Relaxed surfaces of Cu7Ge2 (Im-3m)

Miller indices refer to the conventional cell with roughly a = 8.7 Å. A slab's termination, or an adsorbate's site, needn't be the most stable one. Unless it was free, the lattice is the bulk crystal's, which may come from another functional.

A (110) slab (42 Cu and 12 Ge atoms), relaxed in r2SCAN with the first 18 atoms held:
54
Lattice="7.5652 0 0 -2.5217 7.1326 0 0 0 24.5255" pbc="T T F"
Cu 0 0 11.143
Ge 4.142 2.421 11.158
Ge 0.902 4.712 11.158
Cu 5.043 0.078 11.278
Cu 1.665 2.355 11.272
Cu 6.651 2.351 11.278
Cu -1.607 4.781 11.278
Cu 3.378 4.778 11.272
Cu 0 7.054 11.278
Cu 3.436 1.215 13.247
Cu 5.043 3.488 13.247
Cu 0 3.645 13.247
Cu 1.607 5.918 13.247
Cu 0.857 1.211 13.253
Cu 4.187 5.921 13.253
Ge 5.945 1.145 13.367
Cu 2.522 3.566 13.383
Ge -0.902 5.987 13.367
Ge 4.252 2.343 6.921
Ge 0.791 4.79 6.921
Cu 1.76 2.489 7.104
Cu 3.284 4.644 7.104
Cu 5.053 0.036 7.206
Cu 6.695 2.356 7.206
Cu -1.651 4.776 7.206
Cu -0.01 7.097 7.206
Cu 0 0 7.283
Cu 3.488 1.207 9.128
Ge 0.952 1.346 9.107
Cu 5.068 3.441 9.128
Cu -0.025 3.691 9.128
Ge 4.091 5.786 9.107
Cu 1.555 5.926 9.128
Cu 6.02 1.093 9.242
Cu -0.976 6.04 9.242
Cu 2.522 3.566 9.262
Cu 0 0 15.263
Cu 4.067 2.474 15.283
Cu 0.976 4.659 15.283
Cu 5.019 0.125 15.398
Ge 1.57 2.22 15.418
Cu 6.599 2.359 15.398
Cu -1.555 4.773 15.398
Ge 3.474 4.913 15.418
Cu 0.025 7.008 15.398
Cu 2.522 3.566 17.242
Cu 3.392 1.21 17.319
Cu 5.033 3.531 17.319
Cu 0.01 3.602 17.319
Cu 1.651 5.923 17.319
Cu 0.762 1.078 17.422
Cu 4.281 6.055 17.422
Ge 5.835 1.224 17.605
Ge -0.791 5.909 17.605

A (110) slab with H added as an adsorbate (42 Cu, 12 Ge and 1 H atoms), relaxed in r2SCAN with the first 36 atoms held:
55
Lattice="7.5652 0 0 -2.5217 7.1326 0 0 0 24.5255" pbc="T T F"
Ge 4.252 2.343 5.671
Ge 0.791 4.79 5.671
Cu 1.76 2.489 5.854
Cu 3.284 4.644 5.854
Cu 0 0 6.033
Cu 5.053 0.036 5.956
Cu 6.695 2.356 5.956
Cu -1.651 4.776 5.956
Cu -0.01 7.097 5.956
Cu 3.488 1.207 7.878
Ge 0.952 1.346 7.857
Cu 5.068 3.441 7.878
Cu -0.025 3.691 7.878
Ge 4.091 5.786 7.857
Cu 1.555 5.926 7.878
Cu 6.02 1.093 7.992
Cu 2.522 3.566 8.012
Cu -0.976 6.04 7.992
Cu 0 0 9.893
Ge 4.142 2.421 9.908
Ge 0.902 4.712 9.908
Cu 5.043 0.078 10.028
Cu 1.665 2.355 10.022
Cu 6.651 2.351 10.028
Cu -1.607 4.781 10.028
Cu 3.378 4.778 10.022
Cu 0 7.054 10.028
Cu 0.857 1.211 12.003
Cu 3.436 1.215 11.997
Cu 5.043 3.488 11.997
Cu 0 3.645 11.997
Cu 1.607 5.918 11.997
Cu 4.187 5.921 12.003
Ge 5.945 1.145 12.117
Cu 2.522 3.566 12.133
Ge -0.902 5.987 12.117
Cu 1.286 4.661 14.04
Ge 3.808 4.66 14.017
Cu -1.206 4.644 14.07
Cu -2.35 6.927 14.07
Cu 0.196 6.949 14.081
Cu 2.68 6.955 14.1
Cu 6.598 2.148 14.234
Cu 4.066 2.159 14.184
Ge 1.534 2.172 14.344
Cu 0.129 3.647 15.982
Cu 5.203 3.566 15.971
Cu 2.666 3.689 16.025
Cu 0.277 1.018 16.223
Cu 2.894 1.099 16.189
Cu 4.035 5.94 16.227
Cu 1.478 5.954 16.237
Ge 5.366 1.115 16.304
Ge -0.996 5.93 16.299
H 2.752 5.061 17.029

A (110) slab with H added as an adsorbate (42 Cu, 12 Ge and 1 H atoms), relaxed in r2SCAN with the first 36 atoms held:
55
Lattice="7.5652 0 0 -2.5217 7.1326 0 0 0 24.5255" pbc="T T F"
Ge 4.252 2.343 5.671
Ge 0.791 4.79 5.671
Cu 1.76 2.489 5.854
Cu 3.284 4.644 5.854
Cu 0 0 6.033
Cu 5.053 0.036 5.956
Cu 6.695 2.356 5.956
Cu -1.651 4.776 5.956
Cu -0.01 7.097 5.956
Cu 3.488 1.207 7.878
Ge 0.952 1.346 7.857
Cu 5.068 3.441 7.878
Cu -0.025 3.691 7.878
Ge 4.091 5.786 7.857
Cu 1.555 5.926 7.878
Cu 6.02 1.093 7.992
Cu 2.522 3.566 8.012
Cu -0.976 6.04 7.992
Cu 0 0 9.893
Ge 4.142 2.421 9.908
Ge 0.902 4.712 9.908
Cu 5.043 0.078 10.028
Cu 1.665 2.355 10.022
Cu 6.651 2.351 10.028
Cu -1.607 4.781 10.028
Cu 3.378 4.778 10.022
Cu 0 7.054 10.028
Cu 0.857 1.211 12.003
Cu 3.436 1.215 11.997
Cu 5.043 3.488 11.997
Cu 0 3.645 11.997
Cu 1.607 5.918 11.997
Cu 4.187 5.921 12.003
Ge 5.945 1.145 12.117
Cu 2.522 3.566 12.133
Ge -0.902 5.987 12.117
Cu 1.241 4.472 14.008
Cu -2.28 6.961 14.015
Ge 1.841 2.019 14.122
Cu 4.358 2.268 14.116
Cu -1.239 4.615 14.096
Ge 3.754 4.724 14.122
Cu 0.279 6.762 14.096
Cu -0.668 2.213 14.192
Cu 2.734 7.025 14.192
Cu 3.374 0.992 16.046
Cu 2.701 3.44 15.975
Cu 5.233 3.621 16.046
Cu 0.731 1.096 16.142
Cu 4.253 6.078 16.142
Cu 0.17 3.641 16.151
Cu 1.667 5.758 16.151
Ge 5.81 1.241 16.326
Ge -0.839 5.943 16.298
H 1.607 4.213 16.984

A (110) slab with H added as an adsorbate (42 Cu, 12 Ge and 1 H atoms), relaxed in r2SCAN with the first 36 atoms held:
55
Lattice="7.5652 0 0 -2.5217 7.1326 0 0 0 24.5255" pbc="T T F"
Ge 4.252 2.343 5.671
Ge 0.791 4.79 5.671
Cu 1.76 2.489 5.854
Cu 3.284 4.644 5.854
Cu 0 0 6.033
Cu 5.053 0.036 5.956
Cu 6.695 2.356 5.956
Cu -1.651 4.776 5.956
Cu -0.01 7.097 5.956
Cu 3.488 1.207 7.878
Ge 0.952 1.346 7.857
Cu 5.068 3.441 7.878
Cu -0.025 3.691 7.878
Ge 4.091 5.786 7.857
Cu 1.555 5.926 7.878
Cu 6.02 1.093 7.992
Cu 2.522 3.566 8.012
Cu -0.976 6.04 7.992
Cu 0 0 9.893
Ge 4.142 2.421 9.908
Ge 0.902 4.712 9.908
Cu 5.043 0.078 10.028
Cu 1.665 2.355 10.022
Cu 6.651 2.351 10.028
Cu -1.607 4.781 10.028
Cu 3.378 4.778 10.022
Cu 0 7.054 10.028
Cu 0.857 1.211 12.003
Cu 3.436 1.215 11.997
Cu 5.043 3.488 11.997
Cu 0 3.645 11.997
Cu 1.607 5.918 11.997
Cu 4.187 5.921 12.003
Ge 5.945 1.145 12.117
Cu 2.522 3.566 12.133
Ge -0.902 5.987 12.117
Cu 0 0 13.965
Ge 1.59 2.248 14.118
Cu 4.086 2.46 14.055
Cu 0.958 4.672 14.055
Ge 3.454 4.885 14.118
Cu 5.027 0.103 14.154
Cu 6.622 2.359 14.154
Cu -1.578 4.774 14.154
Cu 0.016 7.029 14.154
Cu 2.522 3.566 15.996
Cu 0.748 1.058 16.09
Cu 3.391 1.198 16.089
Cu 5.044 3.536 16.089
Cu -0.001 3.596 16.089
Cu 1.653 5.934 16.089
Cu 4.295 6.074 16.09
Ge 5.837 1.222 16.344
Ge -0.794 5.911 16.344
H 2.522 3.566 17.496

A (110) slab with S added as an adsorbate (42 Cu, 12 Ge and 1 S atoms), relaxed in r2SCAN with the first 36 atoms held:
55
Lattice="7.5652 0 0 -2.5217 7.1326 0 0 0 24.5255" pbc="T T F"
Ge 4.252 2.343 5.671
Ge 0.791 4.79 5.671
Cu 1.76 2.489 5.854
Cu 3.284 4.644 5.854
Cu 0 0 6.033
Cu 5.053 0.036 5.956
Cu 6.695 2.356 5.956
Cu -1.651 4.776 5.956
Cu -0.01 7.097 5.956
Cu 3.488 1.207 7.878
Ge 0.952 1.346 7.857
Cu 5.068 3.441 7.878
Cu -0.025 3.691 7.878
Ge 4.091 5.786 7.857
Cu 1.555 5.926 7.878
Cu 6.02 1.093 7.992
Cu 2.522 3.566 8.012
Cu -0.976 6.04 7.992
Cu 0 0 9.893
Ge 4.142 2.421 9.908
Ge 0.902 4.712 9.908
Cu 5.043 0.078 10.028
Cu 1.665 2.355 10.022
Cu 6.651 2.351 10.028
Cu -1.607 4.781 10.028
Cu 3.378 4.778 10.022
Cu 0 7.054 10.028
Cu 0.857 1.211 12.003
Cu 3.436 1.215 11.997
Cu 5.043 3.488 11.997
Cu 0 3.645 11.997
Cu 1.607 5.918 11.997
Cu 4.187 5.921 12.003
Ge 5.945 1.145 12.117
Cu 2.522 3.566 12.133
Ge -0.902 5.987 12.117
Cu 2.773 6.883 14.029
Ge 1.659 2.157 14.106
Cu 1.333 4.625 14.076
Ge 3.884 4.607 14.073
Cu -1.109 4.675 14.118
Cu -2.246 7.017 14.095
Cu 0.268 6.986 14.12
Cu 4.19 2.061 14.181
Cu 6.732 2.186 14.27
Cu 5.264 3.546 15.949
Cu 2.768 3.806 16.075
Cu 4.151 6.018 16.106
Cu 1.541 6.083 16.121
Cu 0.19 3.75 16.174
Ge 5.436 1.058 16.256
Cu 2.945 1.222 16.323
Ge -0.939 5.963 16.287
Cu 0.346 1.098 16.372
S 1.595 2.608 17.575

A (110) slab (42 Cu and 12 Ge atoms), relaxed in r2SCAN with the first 36 atoms held:
54
Lattice="7.5652 0 0 -2.5217 7.1326 0 0 0 24.5255" pbc="T T F"
Ge 4.252 2.343 5.671
Ge 0.791 4.79 5.671
Cu 1.76 2.489 5.854
Cu 3.284 4.644 5.854
Cu 0 0 6.033
Cu 5.053 0.036 5.956
Cu 6.695 2.356 5.956
Cu -1.651 4.776 5.956
Cu -0.01 7.097 5.956
Cu 3.488 1.207 7.878
Ge 0.952 1.346 7.857
Cu 5.068 3.441 7.878
Cu -0.025 3.691 7.878
Ge 4.091 5.786 7.857
Cu 1.555 5.926 7.878
Cu 6.02 1.093 7.992
Cu 2.522 3.566 8.012
Cu -0.976 6.04 7.992
Cu 0 0 9.893
Ge 4.142 2.421 9.908
Ge 0.902 4.712 9.908
Cu 5.043 0.078 10.028
Cu 1.665 2.355 10.022
Cu 6.651 2.351 10.028
Cu -1.607 4.781 10.028
Cu 3.378 4.778 10.022
Cu 0 7.054 10.028
Cu 0.857 1.211 12.003
Cu 3.436 1.215 11.997
Cu 5.043 3.488 11.997
Cu 0 3.645 11.997
Cu 1.607 5.918 11.997
Cu 4.187 5.921 12.003
Ge 5.945 1.145 12.117
Cu 2.522 3.566 12.133
Ge -0.902 5.987 12.117
Cu 1.272 4.676 14.037
Ge 3.807 4.656 14.045
Cu -2.352 6.984 14.046
Cu -1.225 4.673 14.088
Cu 0.182 6.99 14.062
Cu 2.674 6.966 14.073
Cu 4.05 2.149 14.178
Ge 1.501 2.192 14.305
Cu 6.563 2.178 14.262
Cu 5.169 3.573 15.998
Cu 0.128 3.704 16.008
Cu 2.643 3.724 15.986
Cu 1.456 6.009 16.144
Cu 4.025 5.977 16.129
Cu 0.247 1.076 16.226
Cu 2.84 1.159 16.191
Ge 5.322 1.093 16.315
Ge -1.018 5.971 16.297
